Relaxed structures from a DFT study of the etch step (*O)2SiF2 + Cl2(g) → (*O)SiClF2 + *OCl (Cl2 breaking the Si-O back bond; once the site has reacted with 1 HF) on amorphous SiO2 with 1.4 free OH per nm²

They can include metastable forms, forms that only their symmetry keeps from distorting, and reference structures, such as a clean host or a free molecule. Many lattices were held, and may come from another functional. Learned potentials proposed many of the starting structures, and made any amorphous part.

A slab (2 Cl, 2 F, 8 H, 57 O and 29 Si atoms), relaxed in r2SCAN+rVV10 with the first 34 atoms held:
98
Lattice="12.0481 0 0 -0.1842 12.0409 0 0 0 25" pbc="T T F"
H 6.495 8.504 6
H 1.397 2.37 6.221
H 5.891 4.253 6.189
H 11.44 11.547 6.235
O 0.269 11.591 6.618
O 0.771 2.226 6.933
O 8.161 3.645 7.092
H 10.633 4.226 7.212
Si 6.606 3.958 7.436
Si 6.571 8.685 7.449
Si 0.771 0.764 7.654
O 7.192 10.182 7.744
H 2.94 4.14 7.884
Si 9.444 3.98 8.027
O 5.941 2.668 8.148
O 7.549 7.546 8.092
O 5.076 8.57 8.086
O 2.237 0.405 8.21
O 6.488 5.182 8.481
O 9.145 0.083 8.704
O 11.695 0.874 8.784
O 9.067 5.368 8.81
O 3.884 10.753 8.875
O 9.703 2.679 8.951
Si 7.654 6.183 8.968
Si 7.948 10.878 9.001
Si 3.326 0.06 9.347
Si 10.2 1.178 9.301
Si 4.285 9.267 9.312
O 8.806 9.659 9.647
O 2.968 8.441 9.835
O 6.863 11.426 10.101
O 5.329 9.28 10.562
O 2.308 11.819 10.685
Si 2.921 4.278 9.36
O 2.934 5.876 9.499
O 4.482 1.155 9.656
Si 5.336 2.531 9.662
O 4.305 3.721 9.989
O 1.708 3.61 10.242
O 7.328 6.48 10.508
Si 2.834 7.03 10.596
O 6.497 2.688 10.807
O 10.337 1.025 10.882
Si 9.22 9.517 11.237
O 1.401 6.835 11.339
O 4.145 7.031 11.572
O 9.067 3.18 11.69
O 9.029 7.993 11.742
O 10.679 10.049 11.676
Si 7.089 11.547 11.677
Si 1.286 3.285 11.794
O 11.729 3.054 11.894
Si 7.696 7.1 11.939
Si 5.008 8.378 11.91
O 7.918 0.937 12.049
Si 10.359 2.208 11.987
Si 7.603 2.532 11.984
O 8.147 10.402 12.046
Si 2.068 0.269 12.19
O 2.059 1.916 12.266
O 6.441 7.941 12.518
O 0.373 11.827 12.541
O 5.794 11.502 12.636
O 1.613 4.618 12.713
Si 1.179 6.201 12.826
O 8.026 5.799 12.894
O 4.101 9.259 12.892
Si 11.422 10.635 13.01
O 2.902 11.626 13.273
O 10.168 1.431 13.374
O 7.197 2.957 13.495
O 11.731 6.332 13.474
O 0.308 9.43 13.571
O 2.049 7.253 13.735
Si 3.617 10.336 13.987
O 10.301 11.158 14.117
Si 9.321 0.304 14.24
O 7.748 11.395 14.335
Si 6.125 11.67 14.251
Cl 7.467 5.779 14.476
Si 1.353 8.551 14.47
O 6.111 1.097 14.895
O 9.914 7.69 14.879
O 2.533 9.56 14.938
O 4.927 10.76 14.874
Si 7.291 2.226 14.96
Si 11.299 6.831 14.982
F 7.578 8.783 15.16
O 8.714 1.459 15.288
O 0.403 7.83 15.583
Si 8.894 8.376 15.909
H 10.337 5.063 15.956
O 11.143 5.585 15.992
O 6.999 3.329 16.1
F 9.513 9.689 16.516
H 7.05 3.029 17.011
Cl 8.416 7.182 17.467

A slab (2 Cl, 2 F, 8 H, 57 O and 29 Si atoms), relaxed in r2SCAN+rVV10 with the first 34 atoms held:
98
Lattice="12.0481 0 0 -0.1842 12.0409 0 0 0 25" pbc="T T F"
H 6.495 8.504 6
H 1.397 2.37 6.221
H 5.891 4.253 6.189
H 11.44 11.547 6.235
O 0.269 11.591 6.618
O 0.771 2.226 6.933
O 8.161 3.645 7.092
H 10.633 4.226 7.212
Si 6.606 3.958 7.436
Si 6.571 8.685 7.449
Si 0.771 0.764 7.654
O 7.192 10.182 7.744
H 2.94 4.14 7.884
Si 9.444 3.98 8.027
O 5.941 2.668 8.148
O 7.549 7.546 8.092
O 5.076 8.57 8.086
O 2.237 0.405 8.21
O 6.488 5.182 8.481
O 9.145 0.083 8.704
O 11.695 0.874 8.784
O 9.067 5.368 8.81
O 3.884 10.753 8.875
O 9.703 2.679 8.951
Si 7.654 6.183 8.968
Si 7.948 10.878 9.001
Si 3.326 0.06 9.347
Si 10.2 1.178 9.301
Si 4.285 9.267 9.312
O 8.806 9.659 9.647
O 2.968 8.441 9.835
O 6.863 11.426 10.101
O 5.329 9.28 10.562
O 2.308 11.819 10.685
Si 2.929 4.275 9.36
O 2.942 5.874 9.502
O 4.482 1.154 9.655
Si 5.341 2.526 9.664
O 4.313 3.72 9.991
O 1.715 3.602 10.237
O 7.341 6.459 10.522
Si 2.837 7.03 10.598
O 6.508 2.676 10.805
O 10.353 1.03 10.88
Si 9.221 9.513 11.237
O 1.407 6.824 11.344
O 4.148 7.035 11.575
O 9.078 3.181 11.688
O 9.043 7.982 11.734
O 10.675 10.053 11.675
Si 7.091 11.542 11.679
Si 1.302 3.28 11.791
O 11.742 3.064 11.902
Si 7.694 7.117 11.943
Si 5.001 8.39 11.908
O 7.944 0.926 12.037
Si 10.373 2.211 11.987
Si 7.618 2.519 11.98
O 8.137 10.384 12.045
Si 2.07 0.264 12.191
O 2.065 1.909 12.265
O 6.448 7.984 12.493
O 0.376 11.819 12.544
O 5.796 11.522 12.639
O 1.659 4.606 12.708
Si 1.205 6.183 12.832
O 4.092 9.265 12.89
O 7.989 5.9 13.032
Si 11.42 10.633 13.013
O 2.905 11.63 13.276
O 10.187 1.43 13.372
O 7.215 2.943 13.488
O 11.764 6.26 13.505
O 0.295 9.419 13.572
O 2.054 7.254 13.736
Si 3.615 10.341 13.992
O 10.301 11.156 14.12
Si 9.322 0.308 14.235
O 7.749 11.399 14.329
Si 6.127 11.679 14.258
Cl 6.97 5.857 14.369
Si 1.348 8.55 14.471
O 6.115 1.101 14.913
O 2.526 9.564 14.935
O 4.931 10.758 14.871
Si 7.294 2.226 14.974
Si 11.39 6.712 15.044
O 9.912 7.392 15.017
F 7.723 8.736 15.19
O 8.726 1.464 15.276
O 0.409 7.826 15.589
H 10.952 4.666 15.882
Si 8.899 8.118 16.026
H 7.301 4.159 16.078
O 11.451 5.465 16.066
O 6.976 3.259 16.159
F 8.283 7.068 17.026
Cl 9.765 9.57 17.111

A slab (2 Cl, 2 F, 8 H, 57 O and 29 Si atoms), relaxed in r2SCAN+rVV10 with the first 34 atoms held:
98
Lattice="12.0481 0 0 -0.1842 12.0409 0 0 0 25" pbc="T T F"
H 6.495 8.504 6
H 1.397 2.37 6.221
H 5.891 4.253 6.189
H 11.44 11.547 6.235
O 0.269 11.591 6.618
O 0.771 2.226 6.933
O 8.161 3.645 7.092
H 10.633 4.226 7.212
Si 6.606 3.958 7.436
Si 6.571 8.685 7.449
Si 0.771 0.764 7.654
O 7.192 10.182 7.744
H 2.94 4.14 7.884
Si 9.444 3.98 8.027
O 5.941 2.668 8.148
O 7.549 7.546 8.092
O 5.076 8.57 8.086
O 2.237 0.405 8.21
O 6.488 5.182 8.481
O 9.145 0.083 8.704
O 11.695 0.874 8.784
O 9.067 5.368 8.81
O 3.884 10.753 8.875
O 9.703 2.679 8.951
Si 7.654 6.183 8.968
Si 7.948 10.878 9.001
Si 3.326 0.06 9.347
Si 10.2 1.178 9.301
Si 4.285 9.267 9.312
O 8.806 9.659 9.647
O 2.968 8.441 9.835
O 6.863 11.426 10.101
O 5.329 9.28 10.562
O 2.308 11.819 10.685
Si 2.929 4.27 9.36
O 2.932 5.868 9.508
O 4.483 1.154 9.655
Si 5.343 2.526 9.665
O 4.315 3.72 9.992
O 1.715 3.583 10.227
O 7.339 6.47 10.518
Si 2.839 7.029 10.598
O 6.513 2.672 10.802
O 10.35 1.03 10.88
Si 9.223 9.519 11.236
O 1.412 6.828 11.356
O 4.153 7.033 11.572
O 9.081 3.175 11.692
O 9.047 7.989 11.735
O 10.675 10.061 11.675
Si 7.088 11.542 11.679
Si 1.309 3.267 11.786
O 11.749 3.056 11.906
Si 7.7 7.118 11.941
Si 5.006 8.388 11.909
Si 10.376 2.207 11.994
Si 7.617 2.522 11.985
O 8.141 10.392 12.047
O 7.932 0.925 12.057
Si 2.069 0.257 12.192
O 2.072 1.9 12.265
O 6.455 7.988 12.498
O 5.791 11.507 12.636
O 0.377 11.815 12.554
O 1.699 4.593 12.687
Si 1.229 6.16 12.832
O 4.093 9.255 12.895
O 8.01 5.899 13.01
Si 11.412 10.634 13.02
O 2.905 11.621 13.275
O 10.184 1.412 13.369
O 7.205 2.955 13.486
O 11.8 6.195 13.54
O 0.285 9.412 13.572
O 2.054 7.245 13.75
Si 3.612 10.333 13.992
O 10.292 11.149 14.132
Si 9.31 0.301 14.233
Si 6.117 11.681 14.254
Cl 7.05 5.861 14.389
O 7.736 11.376 14.35
Si 1.336 8.548 14.467
O 6.099 1.109 14.886
O 2.518 9.559 14.933
O 4.926 10.756 14.874
Si 7.28 2.235 14.969
Si 11.605 6.498 15.14
O 8.706 1.461 15.264
O 10.026 6.769 15.415
O 0.404 7.831 15.599
O 0.065 5.197 15.957
O 6.925 3.245 16.16
H 7.526 3.96 16.391
Cl 7.97 8.654 16.517
Si 9.174 7.072 16.737
H 0.501 5.331 16.801
F 8.332 5.8 17.158
F 10.159 7.328 17.942

A slab (2 Cl, 2 F, 8 H, 57 O and 29 Si atoms), relaxed in r2SCAN+rVV10 with the first 34 atoms held:
98
Lattice="12.0481 0 0 -0.1842 12.0409 0 0 0 25" pbc="T T F"
H 6.495 8.504 6
H 1.397 2.37 6.221
H 5.891 4.253 6.189
H 11.44 11.547 6.236
O 0.269 11.59 6.618
O 0.771 2.226 6.933
O 8.161 3.645 7.092
H 10.634 4.226 7.212
Si 6.606 3.958 7.436
Si 6.571 8.685 7.449
Si 0.771 0.764 7.654
O 7.192 10.182 7.744
H 2.94 4.14 7.884
Si 9.444 3.98 8.027
O 5.941 2.668 8.148
O 7.549 7.546 8.092
O 5.076 8.57 8.086
O 2.237 0.405 8.21
O 6.488 5.182 8.481
O 9.145 0.083 8.704
O 11.695 0.874 8.784
O 9.067 5.368 8.81
O 3.884 10.753 8.875
O 9.703 2.679 8.951
Si 7.654 6.183 8.968
Si 7.948 10.878 9
Si 3.326 0.06 9.346
Si 10.2 1.178 9.301
Si 4.285 9.267 9.312
O 8.806 9.659 9.647
O 2.968 8.441 9.835
O 6.863 11.426 10.101
O 5.329 9.28 10.562
O 2.308 11.819 10.685
Si 2.928 4.27 9.36
O 2.931 5.869 9.508
O 4.483 1.154 9.656
Si 5.342 2.527 9.665
O 4.314 3.72 9.992
O 1.714 3.582 10.227
O 7.34 6.47 10.518
Si 2.838 7.029 10.599
O 6.512 2.673 10.802
O 10.352 1.032 10.88
Si 9.222 9.519 11.236
O 1.411 6.827 11.356
O 4.152 7.033 11.573
O 9.081 3.177 11.69
O 9.047 7.99 11.735
O 10.674 10.062 11.677
Si 7.088 11.543 11.678
Si 1.311 3.267 11.786
O 11.75 3.057 11.908
Si 7.701 7.118 11.941
Si 5.007 8.387 11.909
Si 10.377 2.209 11.993
Si 7.618 2.523 11.984
O 8.14 10.392 12.047
O 7.933 0.926 12.053
Si 2.069 0.257 12.192
O 2.072 1.9 12.265
O 6.455 7.986 12.498
O 5.79 11.511 12.634
O 0.377 11.815 12.555
O 1.703 4.593 12.685
Si 1.231 6.159 12.833
O 4.095 9.254 12.896
O 8.012 5.898 13.008
Si 11.411 10.635 13.021
O 2.906 11.622 13.274
O 10.183 1.415 13.369
O 7.206 2.955 13.485
O 11.805 6.191 13.546
O 0.282 9.413 13.576
O 2.055 7.247 13.749
Si 3.612 10.334 13.991
O 10.292 11.151 14.134
Si 9.31 0.303 14.234
O 7.735 11.381 14.347
Si 6.116 11.684 14.252
Cl 7.057 5.859 14.39
Si 1.336 8.548 14.468
O 6.097 1.112 14.885
O 2.518 9.56 14.932
O 4.926 10.758 14.873
Si 7.28 2.236 14.969
Si 11.62 6.488 15.149
O 8.706 1.462 15.266
O 10.041 6.741 15.435
O 0.409 7.828 15.603
O 0.099 5.19 15.96
O 6.925 3.247 16.159
H 7.524 3.963 16.388
Cl 8 8.695 16.439
Si 9.174 7.101 16.732
H 0.558 5.326 16.792
F 8.304 5.856 17.174
F 10.139 7.384 17.946
